Relaxed point defects in La2Si2O7 (P21/m)

Each is one defect in a periodic cell, named by the atoms that it adds and removes. Nearby atoms may have rearranged, and its site needn't be the most stable one. Unless it was free, the lattice is the bulk crystal's, which may come from another functional.

One interstitial He atom (HeLa4O14Si4), relaxed in r2SCAN with the lattice free:
23
Lattice="-5.1252 0 -0.1647 7.2844 -0.0001 -7.1739 0.0001 -8.6359 -0.0002" pbc="T T T"
Si 2.683 -6.508 -6.913
O 3.517 -7.879 -6.7
O 3.517 -5.136 -6.7
O 1.734 -2.19 -6.154
O 1.274 -6.508 -6.126
La 5.409 -4.328 -5.422
La 5.409 -0.052 -5.422
O 4.215 -2.19 -5.172
Si 2.662 -2.19 -4.766
O 2.168 -3.537 -4.023
O 2.168 -0.842 -4.024
O -0.121 -7.861 -3.378
O -0.12 -5.154 -3.379
He -0.924 -2.185 -2.934
Si -0.627 -6.507 -2.656
O -2.199 -6.507 -2.323
La 1.76 -4.368 -1.814
La 1.76 -0.01 -1.814
O 0.263 -6.507 -1.233
O 0.817 -2.189 -1.202
O -1.444 -3.568 -0.713
O -1.445 -0.811 -0.712
Si -0.626 -2.189 -0.474
